Relaxed structures from a DFT study of these cases:
- bis(ethylcyclopentadienyl)ruthenium adsorbed on a full inhibitor layer of aniline (bound by aniline + OH* → C6H6N* + H2O; 4.2 per nm²) on Cu2O(100) with 5.6 bridging OH per nm² (a model of copper's native oxide)
- the reaction Ru(EtCp)2 → C14H17Ru* + H* (by C-H scission; Ru(EtCp)2 = bis(ethylcyclopentadienyl)ruthenium) at a full inhibitor layer of aniline (bound by aniline + OH* → C6H6N* + H2O; 4.2 per nm²) on Cu2O(100) with 5.6 bridging OH per nm² (a model of copper's native oxide)
- the reaction [C6H6N]* + Ru(EtCp)2 → EtCp* + [C6H6N]Ru(EtCp) (Ru(EtCp)2 = bis(ethylcyclopentadienyl)ruthenium) at a full inhibitor layer of aniline (bound by aniline + OH* → C6H6N* + H2O; 4.2 per nm²) on Cu2O(100) with 5.6 bridging OH per nm² (a model of copper's native oxide)
- bis(ethylcyclopentadienyl)ruthenium adsorbed on a full inhibitor layer of aniline (bound by aniline + OH* → C6H6N* + H2O; 4.2 per nm²), less one molecule per cell, on Cu2O(100) with 5.6 bridging OH per nm² (a model of copper's native oxide)
- the reaction Ru(EtCp)2 → C14H17Ru* + H* (by C-H scission, and then H2O leaves to the gas; Ru(EtCp)2 = bis(ethylcyclopentadienyl)ruthenium) at a full inhibitor layer of aniline (bound by aniline + OH* → C6H6N* + H2O; 4.2 per nm²), less one molecule per cell, on Cu2O(100) with 5.6 bridging OH per nm² (a model of copper's native oxide)
- the reaction [C6H6N]* + Ru(EtCp)2 → EtCp* + [C6H6N]Ru(EtCp) (Ru(EtCp)2 = bis(ethylcyclopentadienyl)ruthenium) at a full inhibitor layer of aniline (bound by aniline + OH* → C6H6N* + H2O; 4.2 per nm²), less one molecule per cell, on Cu2O(100) with 5.6 bridging OH per nm² (a model of copper's native oxide)

They can include metastable forms and reference structures, such as a clean host or a free molecule. Learned potentials proposed many of the starting structures, and made any amorphous part.

A slab (C44Cu64H59N5O35Ru), relaxed in r2SCAN+rVV10 with the first 56 atoms held:
208
Lattice="11.9648 0 0 0 11.9648 0 0 0 32.5" pbc="T T F"
H 2.984 0.804 6.008
H 8.967 0.816 6.012
H 5.975 3.802 6.002
H 11.955 3.81 6.005
H 2.991 6.791 6.003
H 8.97 6.787 6
H 5.982 9.79 6.003
H 11.963 9.783 6.015
O 5.976 2.989 6.521
O 11.957 2.994 6.521
O 2.989 5.976 6.522
O 8.971 5.975 6.521
O 5.98 8.975 6.521
O 11.962 8.967 6.53
O 2.984 11.954 6.526
O 8.966 11.963 6.525
Cu 1.565 0.014 7.71
Cu 4.402 0.014 7.711
Cu 7.549 0.019 7.711
Cu 10.384 0.017 7.71
Cu 1.411 3.013 7.706
Cu 4.558 3.011 7.706
Cu 7.394 3.013 7.707
Cu 10.54 3.014 7.707
Cu 1.57 6.001 7.707
Cu 4.406 5.999 7.708
Cu 7.552 5.999 7.706
Cu 10.388 6.001 7.708
Cu 1.416 8.988 7.714
Cu 4.563 8.997 7.707
Cu 7.397 8.995 7.708
Cu 10.542 8.988 7.713
O 5.975 0.001 8.656
O 2.984 2.989 8.651
O 8.967 2.991 8.653
O 5.98 5.982 8.652
O 11.962 5.983 8.652
O 2.992 8.972 8.655
O 8.968 8.971 8.656
O 11.957 11.963 8.655
Cu 2.983 1.487 9.713
Cu 5.978 1.505 9.71
Cu 8.969 1.488 9.714
Cu 11.959 1.503 9.708
Cu 2.985 4.491 9.708
Cu 5.98 4.481 9.716
Cu 8.97 4.493 9.71
Cu 11.96 4.482 9.714
Cu 2.989 7.469 9.715
Cu 5.978 7.486 9.708
Cu 8.969 7.469 9.718
Cu 11.961 7.485 9.71
Cu 2.986 10.476 9.71
Cu 5.977 10.463 9.717
Cu 8.969 10.476 9.71
Cu 11.958 10.46 9.715
O 0.029 2.996 10.799
O 5.986 2.992 10.802
O 2.979 5.977 10.8
O 8.986 5.975 10.802
O 0.018 8.973 10.788
O 6.008 8.973 10.783
O 3.022 11.958 10.785
O 8.879 11.956 10.778
Cu 1.487 0.085 11.789
Cu 10.4 0.075 11.798
Cu 7.492 2.994 11.845
Cu 1.536 8.906 11.83
Cu 7.513 8.891 11.832
Cu 4.485 0.055 11.9
Cu 7.431 0.06 11.91
Cu 1.551 3.04 11.851
Cu 4.5 3.033 11.871
Cu 10.484 2.979 11.861
Cu 4.483 5.901 11.866
Cu 7.491 5.92 11.884
Cu 10.499 5.948 11.86
Cu 1.506 5.985 11.913
Cu 4.529 8.9 11.866
Cu 10.489 8.92 11.863
O 11.923 0.215 12.801
O 8.972 2.908 12.916
O 5.977 5.864 12.945
O 3.026 8.794 12.911
O 8.988 8.796 12.922
O 5.958 0.137 12.99
O 3.032 3.05 12.96
O 0.001 6.014 12.98
Cu 0.028 10.516 13.608
Cu 3.007 10.439 13.738
Cu 8.96 1.273 13.78
Cu 2.946 1.393 13.794
Cu 0.264 1.713 13.849
Cu 6.082 7.518 13.795
Cu 6.054 10.421 13.776
Cu 9.127 10.415 13.792
Cu 0.24 4.44 13.929
Cu 9.124 4.483 13.882
Cu 9.199 7.223 13.885
Cu 3.213 7.251 13.922
Cu 0.053 7.658 13.853
Cu 6.404 4.421 14.022
Cu 3.111 4.609 13.96
Cu 5.55 0.925 14.624
N 6.467 8.977 14.917
H 7.489 9.035 14.939
N 0.362 9.18 14.907
O 2.653 11.854 14.856
H 1.372 9.292 15.03
O 9.009 11.817 14.978
N 9.53 5.839 15.126
N 0.567 3.05 15.152
H 10.544 5.749 15.228
N 3.506 5.936 15.249
H 10.09 2.084 15.437
H 1.56 3.113 15.383
H 4.513 5.821 15.379
O 6.899 3.376 15.53
H 3.269 11.898 15.606
H 9.784 11.852 15.556
H 6.34 2.586 15.807
H 6.982 6.39 15.802
H 1.136 7.028 15.892
H 4.018 8.434 15.897
C 11.699 9.595 16.119
H 10.345 7.948 16.192
C 4.879 1.342 16.33
H 3.87 3.344 16.269
H 7.049 3.909 16.329
C 6.028 9.093 16.259
H 0.948 11.364 16.308
C 10.535 2.387 16.382
C 11.802 2.964 16.363
C 8.977 5.881 16.427
C 2.91 6.001 16.535
C 3.962 2.377 16.747
C 7.632 6.193 16.654
C 1.674 6.618 16.743
C 4.735 8.747 16.651
C 10.67 8.853 16.689
C 0.16 10.768 16.761
H 7.908 9.882 16.916
C 6.926 9.546 17.229
C 4.632 0.251 17.261
H 5.17 11.283 17.267
H 10.844 5.42 17.37
H 8.901 1.672 17.531
H 4.538 4.989 17.516
C 9.807 5.686 17.532
C 9.866 2.163 17.571
C 0.375 3.415 17.569
H 1.315 3.952 17.559
C 3.586 5.49 17.65
C 3.171 1.922 17.847
C 7.155 6.354 17.948
C 10.104 9.24 17.9
C 1.153 6.755 18.024
C 4.379 8.767 17.993
C 11.535 11.166 17.952
H 6.123 6.648 18.096
C 3.565 0.586 18.164
H 0.212 7.276 18.158
H 3.376 8.473 18.279
H 9.335 8.617 18.342
H 11.86 0.122 18.42
H 2.425 2.483 18.378
H 7.796 3.446 18.353
Ru 5.231 1.935 18.476
C 10.526 10.401 18.534
C 6.573 9.55 18.568
H 2.277 10.956 18.697
C 10.441 2.54 18.782
C 11.673 3.185 18.766
C 9.326 5.844 18.822
C 3.047 5.601 18.924
C 7.083 2.98 19.014
C 7.999 6.195 19.041
C 5.304 9.138 18.963
C 1.833 6.247 19.125
H 7.843 0.871 19.23
C 2.939 11.671 19.201
H 7.302 9.871 19.306
C 7.127 1.635 19.501
H 5.701 4.664 19.493
H 10.08 10.709 19.473
C 5.98 3.634 19.637
H 9.923 2.363 19.716
H 0.157 3.529 19.692
H 10.001 5.696 19.657
H 3.718 11.069 19.671
H 1.322 1.025 19.822
H 3.586 5.18 19.765
H 7.623 6.335 20.048
H 5.031 9.12 20.012
H 1.423 6.354 20.122
C 2.148 0.462 20.261
C 6.055 1.455 20.433
C 5.346 2.698 20.505
H 6.04 11.314 20.687
H 2.785 1.175 20.788
H 1.726 11.736 20.992
H 4.48 2.889 21.123
C 5.816 0.244 21.273
H 4.759 0.186 21.543
H 7.734 0.292 22.292
C 6.672 0.26 22.542
H 6.449 1.139 23.149
H 6.491 11.337 23.15

A slab (C44Cu64H57N5O34Ru), relaxed in r2SCAN+rVV10 with the first 56 atoms held:
205
Lattice="11.9648 0 0 0 11.9648 0 0 0 32.5" pbc="T T F"
H 2.984 0.804 6.008
H 8.967 0.816 6.012
H 5.975 3.802 6.002
H 11.955 3.81 6.005
H 2.991 6.791 6.003
H 8.97 6.787 6
H 5.982 9.79 6.003
H 11.963 9.783 6.015
O 5.976 2.989 6.521
O 11.957 2.994 6.521
O 2.989 5.976 6.522
O 8.971 5.975 6.521
O 5.98 8.975 6.521
O 11.962 8.967 6.53
O 2.984 11.954 6.526
O 8.966 11.963 6.525
Cu 1.565 0.014 7.71
Cu 4.402 0.014 7.711
Cu 7.549 0.019 7.711
Cu 10.384 0.017 7.71
Cu 1.411 3.013 7.706
Cu 4.558 3.011 7.706
Cu 7.394 3.013 7.707
Cu 10.54 3.014 7.707
Cu 1.57 6.001 7.707
Cu 4.406 5.999 7.708
Cu 7.552 5.999 7.706
Cu 10.388 6.001 7.708
Cu 1.416 8.988 7.714
Cu 4.563 8.997 7.707
Cu 7.397 8.995 7.708
Cu 10.542 8.988 7.713
O 5.975 0.001 8.656
O 2.984 2.989 8.651
O 8.967 2.991 8.653
O 5.98 5.982 8.652
O 11.962 5.983 8.652
O 2.992 8.972 8.655
O 8.968 8.971 8.656
O 11.957 11.963 8.655
Cu 2.983 1.487 9.713
Cu 5.978 1.505 9.71
Cu 8.969 1.488 9.714
Cu 11.959 1.503 9.708
Cu 2.985 4.491 9.708
Cu 5.98 4.481 9.716
Cu 8.97 4.493 9.71
Cu 11.96 4.482 9.714
Cu 2.989 7.469 9.715
Cu 5.978 7.486 9.708
Cu 8.969 7.469 9.718
Cu 11.961 7.485 9.71
Cu 2.986 10.476 9.71
Cu 5.977 10.463 9.717
Cu 8.969 10.476 9.71
Cu 11.958 10.46 9.715
O 0.033 2.999 10.789
O 5.999 2.99 10.788
O 3.069 5.981 10.812
O 8.87 5.973 10.811
O 6.046 8.971 10.78
O 11.94 8.973 10.777
O 2.989 11.96 10.781
O 8.925 11.954 10.781
Cu 4.491 0.101 11.837
Cu 10.415 0.118 11.843
Cu 1.466 0.164 11.799
Cu 10.488 2.978 11.842
Cu 1.565 3.119 11.814
Cu 10.421 5.961 11.814
Cu 4.554 8.935 11.841
Cu 1.522 8.954 11.769
Cu 7.439 0.036 11.858
Cu 7.472 2.929 11.883
Cu 4.559 3.095 11.924
Cu 1.536 6.017 11.856
Cu 7.528 8.935 11.863
Cu 10.461 8.959 11.87
Cu 7.426 5.934 11.988
Cu 4.544 5.963 11.954
O 11.928 0.345 12.847
O 3.017 8.898 12.835
O 5.962 0.222 12.92
O 8.994 2.826 12.898
O 3.034 3.223 12.928
O 11.938 6.039 12.862
O 8.991 8.869 12.969
O 5.971 5.89 13.146
Cu 0.065 10.6 13.546
Cu 2.981 1.554 13.719
Cu 3.094 10.534 13.668
Cu 6.192 4.078 13.76
Cu 9.112 7.235 13.846
Cu 0.084 7.667 13.758
Cu 5.987 10.54 13.758
Cu 8.849 1.259 13.866
Cu 0.345 1.847 13.861
Cu 8.906 4.391 13.873
Cu 0.291 4.546 13.905
Cu 3.032 4.802 13.92
Cu 3.125 7.393 13.898
Cu 6.067 7.609 13.86
Cu 9.103 10.481 13.854
Cu 6.114 1.745 14.083
O 2.883 0.027 14.755
N 0.396 9.209 14.785
N 6.389 9.128 14.938
H 1.403 9.313 14.941
N 9.377 5.786 15.033
H 7.409 9.203 14.982
H 10.39 5.65 15.106
O 8.887 11.834 15.092
N 0.644 3.193 15.16
N 3.405 6.115 15.25
H 3.578 0.106 15.431
H 10.174 2.217 15.36
H 1.632 3.27 15.405
H 4.415 6.034 15.378
H 9.65 11.898 15.685
C 5.431 2.085 15.804
H 6.854 6.327 15.766
H 4.262 3.973 15.872
H 0.975 7.08 15.892
H 3.928 8.563 15.886
H 10.37 7.946 16.001
C 11.685 9.626 15.97
C 4.393 2.968 16.233
H 0.89 11.422 16.193
C 10.585 2.512 16.325
C 5.927 9.238 16.274
C 11.854 3.087 16.355
C 8.878 5.918 16.353
C 5.204 0.847 16.543
C 2.807 6.163 16.535
C 10.642 8.871 16.496
H 5.82 11.924 16.489
C 7.547 6.251 16.603
C 0.09 10.817 16.613
C 1.541 6.715 16.745
C 4.637 8.868 16.651
H 7.779 10.066 16.96
C 3.52 2.302 17.141
H 10.779 5.498 17.25
C 4.002 0.974 17.341
C 6.805 9.698 17.26
H 8.885 1.84 17.406
C 9.753 5.796 17.433
C 9.867 2.292 17.485
H 4.5 5.267 17.523
H 2.805 11.193 17.549
H 2.657 2.72 17.628
C 0.392 3.518 17.585
H 1.323 4.067 17.623
C 3.517 5.704 17.652
C 9.994 9.27 17.659
C 11.385 11.225 17.758
C 7.135 6.549 17.891
C 1.025 6.846 18.028
C 4.279 8.833 17.991
Ru 5.471 2.365 18.055
H 6.112 6.862 18.058
H 9.214 8.642 18.068
H 11.658 0.192 18.233
H 0.061 7.32 18.161
C 3.329 11.912 18.192
H 3.277 8.525 18.264
C 10.356 10.452 18.292
H 7.984 3.823 18.428
C 6.45 9.648 18.598
H 1.535 1.073 18.676
C 10.411 2.644 18.719
C 9.331 6.075 18.724
H 4.087 11.332 18.716
C 11.649 3.272 18.755
C 2.981 5.802 18.929
C 7.203 3.336 18.985
C 8.024 6.48 18.959
C 5.194 9.185 18.978
C 1.737 6.388 19.131
C 2.34 0.542 19.184
H 7.909 1.208 19.186
H 9.845 10.773 19.193
H 5.758 4.996 19.35
H 7.173 9.956 19.347
C 7.161 1.963 19.378
C 6.012 3.957 19.461
H 10.036 5.981 19.543
H 9.862 2.467 19.635
H 0.105 3.596 19.701
H 2.832 1.259 19.844
H 3.556 5.437 19.772
H 1.888 11.723 19.795
H 7.69 6.72 19.962
H 4.917 9.132 20.025
C 5.95 1.732 20.103
C 5.239 2.971 20.139
H 1.33 6.493 20.13
H 5.823 11.581 20.188
H 4.282 3.127 20.616
C 5.589 0.475 20.82
H 4.512 0.447 21
H 7.418 0.35 21.987
C 6.338 0.355 22.149
H 6.068 11.398 22.669
H 6.107 1.196 22.806

A slab (C44Cu64H59N5O35Ru), relaxed in r2SCAN+rVV10 with the first 56 atoms held:
208
Lattice="11.9648 0 0 0 11.9648 0 0 0 32.5" pbc="T T F"
H 2.984 0.804 6.008
H 8.967 0.816 6.012
H 5.975 3.802 6.002
H 11.955 3.81 6.005
H 2.991 6.791 6.003
H 8.97 6.787 6
H 5.982 9.79 6.003
H 11.963 9.783 6.015
O 5.976 2.989 6.521
O 11.957 2.994 6.521
O 2.989 5.976 6.522
O 8.971 5.975 6.521
O 5.98 8.975 6.521
O 11.962 8.967 6.53
O 2.984 11.954 6.526
O 8.966 11.963 6.525
Cu 1.565 0.014 7.71
Cu 4.402 0.014 7.711
Cu 7.549 0.019 7.711
Cu 10.384 0.017 7.71
Cu 1.411 3.013 7.706
Cu 4.558 3.011 7.706
Cu 7.394 3.013 7.707
Cu 10.54 3.014 7.707
Cu 1.57 6.001 7.707
Cu 4.406 5.999 7.708
Cu 7.552 5.999 7.706
Cu 10.388 6.001 7.708
Cu 1.416 8.988 7.714
Cu 4.563 8.997 7.707
Cu 7.397 8.995 7.708
Cu 10.542 8.988 7.713
O 5.975 0.001 8.656
O 2.984 2.989 8.651
O 8.967 2.991 8.653
O 5.98 5.982 8.652
O 11.962 5.983 8.652
O 2.992 8.972 8.655
O 8.968 8.971 8.656
O 11.957 11.963 8.655
Cu 2.983 1.487 9.713
Cu 5.978 1.505 9.71
Cu 8.969 1.488 9.714
Cu 11.959 1.503 9.708
Cu 2.985 4.491 9.708
Cu 5.98 4.481 9.716
Cu 8.97 4.493 9.71
Cu 11.96 4.482 9.714
Cu 2.989 7.469 9.715
Cu 5.978 7.486 9.708
Cu 8.969 7.469 9.718
Cu 11.961 7.485 9.71
Cu 2.986 10.476 9.71
Cu 5.977 10.463 9.717
Cu 8.969 10.476 9.71
Cu 11.958 10.46 9.715
O -0.001 2.992 10.784
O 5.996 2.99 10.785
O 3.102 5.984 10.824
O 8.931 5.974 10.821
O 6.047 8.966 10.779
O 11.936 8.973 10.779
O 2.954 11.961 10.773
O 8.888 11.958 10.773
Cu 4.482 0.013 11.79
Cu 1.418 0.082 11.778
Cu 1.529 3.143 11.794
Cu 10.482 5.931 11.85
Cu 1.509 8.93 11.777
Cu 4.555 8.9 11.835
Cu 10.363 0.092 11.853
Cu 7.461 2.966 11.898
Cu 10.47 3 11.857
Cu 4.514 3.102 11.863
Cu 1.567 6.009 11.878
Cu 7.531 8.879 11.85
Cu 10.465 8.918 11.874
Cu 7.414 11.962 11.869
Cu 7.508 5.848 12.022
Cu 4.598 5.905 11.965
O 11.891 0.212 12.844
O 3.014 8.88 12.825
O 8.979 2.965 12.915
O 3.003 3.31 12.884
O 0.033 5.991 12.928
O 5.917 11.96 12.92
O 8.99 8.82 12.959
O 6.038 5.702 13.16
Cu 3.025 1.596 13.586
Cu 3.088 10.518 13.64
Cu 5.825 1.737 13.677
Cu 0.046 10.544 13.689
Cu 0.377 1.754 13.764
Cu 0.106 7.656 13.79
Cu 5.993 10.321 13.77
Cu 9.024 10.488 13.755
Cu 8.791 1.381 13.858
Cu 3.01 4.878 13.901
Cu 9.254 7.215 13.858
Cu 3.176 7.42 13.923
Cu 6.145 7.411 13.904
Cu 0.247 4.434 13.951
Cu 9.203 4.471 13.983
Cu 6.119 4.045 14.135
O 2.939 0.074 14.642
H 7.514 9.051 14.916
N 0.463 9.16 14.893
H 1.483 9.239 14.948
N 6.496 8.943 14.961
O 8.681 11.844 14.961
N 0.741 3.018 15.124
H 10.736 5.819 15.135
N 9.716 5.89 15.114
H 1.741 3.202 15.227
H 3.669 0.163 15.271
N 3.468 6.151 15.266
H 4.479 6.037 15.356
C 5.585 2.676 15.47
H 11.04 1.047 15.684
H 9.334 11.889 15.669
H 6.53 0.611 15.828
O 8.7 2.895 15.791
H 10.006 8.526 15.819
H 7.257 6.536 15.95
C 5.715 1.304 16.019
H 3.982 4.15 15.956
H 1.038 7.038 15.97
C 4.392 3.174 16.113
H 4.157 8.328 16.122
H 7.825 2.955 16.225
C 11.922 9.411 16.195
C 6.139 9.1 16.322
C 0.238 2.686 16.411
C 9.269 5.974 16.446
H 9.353 2.796 16.496
C 11.326 1.61 16.571
C 2.915 6.198 16.568
C 10.637 9.013 16.56
C 7.969 6.373 16.757
C 1.638 6.703 16.81
C 4.906 8.684 16.819
H 8 10.031 16.83
C 4.588 1.021 16.882
C 3.791 2.199 16.939
H 1.759 10.361 16.876
H 3.832 11.001 16.867
C 7.065 9.647 17.219
C 0.767 10.023 17.161
H 11.149 5.358 17.263
H 2.89 2.322 17.519
H 1.364 4.188 17.458
H 4.678 5.396 17.508
C 10.155 5.717 17.496
C 0.671 3.36 17.558
C 4.241 11.724 17.581
Ru 5.768 2.58 17.749
C 3.674 5.77 17.667
C 10.873 1.233 17.829
H 10.224 0.369 17.927
C 10.203 9.153 17.871
H 5.154 11.265 17.947
C 7.614 6.624 18.071
C 1.155 6.819 18.107
H 9.237 8.759 18.147
H 8.27 4.052 18.183
C 4.64 8.725 18.182
H 2.258 0.249 18.312
H 6.613 6.977 18.281
H 0.186 7.272 18.267
H 3.67 8.399 18.538
C 0.318 10.179 18.463
C 6.812 9.655 18.581
H 8.263 1.417 18.747
C 7.493 3.518 18.702
C 3.237 11.928 18.703
C 0.227 2.975 18.816
C 9.792 5.964 18.812
C 11.02 9.73 18.833
C 11.298 1.919 18.962
C 7.491 2.124 19.01
C 3.16 5.823 18.953
C 8.524 6.447 19.109
C 5.603 9.173 19.079
C 6.299 4.087 19.241
H 6.02 5.124 19.207
C 1.901 6.365 19.188
H 0.96 10.644 19.198
H 7.568 10.038 19.259
H 3.122 11.009 19.279
H 3.564 0.755 19.379
H 10.512 5.779 19.602
H 0.582 3.517 19.685
H 5.861 11.699 19.746
C 6.312 1.827 19.762
H 3.769 5.476 19.781
H 10.952 1.621 19.945
C 5.57 3.043 19.877
H 10.682 9.819 19.86
H 8.233 6.652 20.132
H 5.401 9.18 20.144
H 1.512 6.45 20.197
H 4.62 3.142 20.383
C 6.017 0.539 20.463
H 8.085 0.008 20.875
H 5.084 0.642 21.022
C 7.147 0.147 21.416
H 6.913 11.178 21.931
H 7.313 0.92 22.17

A slab (C44Cu64H57N5O34Ru), relaxed in r2SCAN+rVV10 with the first 56 atoms held:
205
Lattice="11.9648 0 0 0 11.9648 0 0 0 32.5" pbc="T T F"
H 2.984 0.804 6.008
H 8.967 0.816 6.012
H 5.975 3.802 6.002
H 11.955 3.81 6.005
H 2.991 6.791 6.003
H 8.97 6.787 6
H 5.982 9.79 6.003
H 11.963 9.783 6.015
O 5.976 2.989 6.521
O 11.957 2.994 6.521
O 2.989 5.976 6.522
O 8.971 5.975 6.521
O 5.98 8.975 6.521
O 11.962 8.967 6.53
O 2.984 11.954 6.526
O 8.966 11.963 6.525
Cu 1.565 0.014 7.71
Cu 4.402 0.014 7.711
Cu 7.549 0.019 7.711
Cu 10.384 0.017 7.71
Cu 1.411 3.013 7.706
Cu 4.558 3.011 7.706
Cu 7.394 3.013 7.707
Cu 10.54 3.014 7.707
Cu 1.57 6.001 7.707
Cu 4.406 5.999 7.708
Cu 7.552 5.999 7.706
Cu 10.388 6.001 7.708
Cu 1.416 8.988 7.714
Cu 4.563 8.997 7.707
Cu 7.397 8.995 7.708
Cu 10.542 8.988 7.713
O 5.975 0.001 8.656
O 2.984 2.989 8.651
O 8.967 2.991 8.653
O 5.98 5.982 8.652
O 11.962 5.983 8.652
O 2.992 8.972 8.655
O 8.968 8.971 8.656
O 11.957 11.963 8.655
Cu 2.983 1.487 9.713
Cu 5.978 1.505 9.71
Cu 8.969 1.488 9.714
Cu 11.959 1.503 9.708
Cu 2.985 4.491 9.708
Cu 5.98 4.481 9.716
Cu 8.97 4.493 9.71
Cu 11.96 4.482 9.714
Cu 2.989 7.469 9.715
Cu 5.978 7.486 9.708
Cu 8.969 7.469 9.718
Cu 11.961 7.485 9.71
Cu 2.986 10.476 9.71
Cu 5.977 10.463 9.717
Cu 8.969 10.476 9.71
Cu 11.958 10.46 9.715
O 5.989 2.99 10.781
O 11.938 2.996 10.788
O 3.135 5.984 10.82
O 8.872 5.973 10.816
O 6.08 8.966 10.781
O 11.925 8.973 10.776
O 2.997 11.961 10.775
O 8.884 11.956 10.78
Cu 1.447 0.159 11.75
Cu 1.524 8.914 11.742
Cu 4.519 0.006 11.807
Cu 10.385 0.124 11.825
Cu 1.524 3.152 11.774
Cu 10.431 5.94 11.811
Cu 1.571 6.018 11.824
Cu 4.589 8.893 11.837
Cu 7.429 2.934 11.913
Cu 10.43 2.986 11.85
Cu 4.519 3.107 11.872
Cu 7.546 8.888 11.881
Cu 10.446 8.927 11.872
Cu 7.42 11.942 11.892
Cu 7.466 5.844 12.032
Cu 4.61 5.904 11.991
O 11.915 0.328 12.805
O 0.006 6 12.832
O 3.031 8.858 12.797
O 8.945 2.889 12.936
O 2.999 3.337 12.869
O 8.998 8.82 13.001
O 5.937 11.958 12.963
O 6.032 5.697 13.209
Cu 0.039 10.574 13.489
Cu 3.015 1.625 13.566
Cu 3.078 10.503 13.598
Cu 5.785 1.737 13.727
Cu 0.072 7.626 13.737
Cu 8.878 1.284 13.835
Cu 0.365 1.827 13.81
Cu 6.041 10.327 13.83
Cu 9.139 10.473 13.821
Cu 9.075 4.431 13.937
Cu 0.317 4.508 13.886
Cu 2.983 4.899 13.899
Cu 9.227 7.203 13.899
Cu 3.188 7.436 13.943
Cu 6.18 7.407 13.946
Cu 6.149 4.058 14.23
O 2.876 0.075 14.57
N 0.397 9.186 14.729
H 1.412 9.282 14.839
H 7.576 9.04 14.933
N 6.559 8.935 14.997
O 8.971 11.851 15.049
N 0.725 3.145 15.123
H 10.62 5.676 15.127
N 9.602 5.793 15.106
H 3.541 0.16 15.268
H 1.723 3.215 15.321
N 3.427 6.155 15.283
H 10.217 2.304 15.367
H 4.43 6 15.396
C 5.579 2.698 15.521
H 9.763 11.923 15.602
H 6.648 0.698 15.881
C 11.757 9.633 15.942
C 5.771 1.321 16.031
H 3.843 4.044 15.954
H 7.128 6.373 15.969
H 1.024 7.169 15.971
H 0.968 11.432 16.02
C 4.311 3.088 16.1
H 10.454 7.954 16.123
H 4.297 8.186 16.224
C 10.683 2.512 16.329
C 0.025 2.998 16.343
C 9.164 5.887 16.449
C 6.238 9.063 16.375
C 0.204 10.841 16.521
C 2.847 6.208 16.575
C 10.766 8.889 16.57
H 4.045 10.839 16.61
C 4.61 0.918 16.797
C 3.723 2.033 16.835
C 7.857 6.25 16.767
C 1.594 6.78 16.809
H 8.064 10.09 16.832
C 5.041 8.586 16.901
C 7.157 9.661 17.243
H 2.768 2.049 17.334
H 11.088 5.392 17.252
H 8.977 1.903 17.431
C 4.283 11.563 17.4
C 9.989 2.285 17.501
H 4.555 5.31 17.523
C 10.079 5.708 17.487
C 0.61 3.303 17.576
H 1.592 3.762 17.613
C 3.569 5.732 17.676
C 11.611 11.271 17.715
Ru 5.59 2.522 17.82
C 10.232 9.307 17.783
H 2.195 11.892 17.847
H 5.172 11.165 17.881
H 11.932 0.246 18.149
C 7.512 6.519 18.08
C 1.1 6.896 18.101
H 6.508 6.853 18.296
H 0.15 7.388 18.256
C 4.795 8.641 18.267
H 9.495 8.683 18.272
H 8.089 3.894 18.429
C 10.643 10.502 18.358
C 3.112 11.624 18.366
H 3.853 8.269 18.648
C 6.927 9.681 18.61
C 10.588 2.544 18.731
C 11.879 3.06 18.756
C 9.723 5.958 18.803
H 2.947 10.656 18.84
C 7.258 3.41 18.913
C 3.047 5.804 18.96
H 3.28 0.406 19.143
H 7.909 1.264 19.079
C 8.439 6.391 19.108
C 5.749 9.157 19.137
C 7.161 2.026 19.247
C 1.812 6.396 19.186
C 6.05 4.041 19.334
H 5.828 5.09 19.255
H 7.673 10.117 19.267
H 10.225 10.833 19.302
H 10.462 5.819 19.585
H 10.048 2.373 19.655
H 0.387 3.302 19.702
H 3.632 5.43 19.792
C 5.903 1.796 19.882
C 5.213 3.047 19.914
H 5.502 11.66 19.868
H 8.153 6.607 20.131
H 1.416 6.486 20.191
H 5.567 9.174 20.205
H 4.227 3.198 20.331
C 5.494 0.532 20.567
H 4.468 0.63 20.929
H 7.449 0.068 21.399
C 6.422 0.213 21.742
H 6.104 11.267 22.251
H 6.429 1.027 22.47
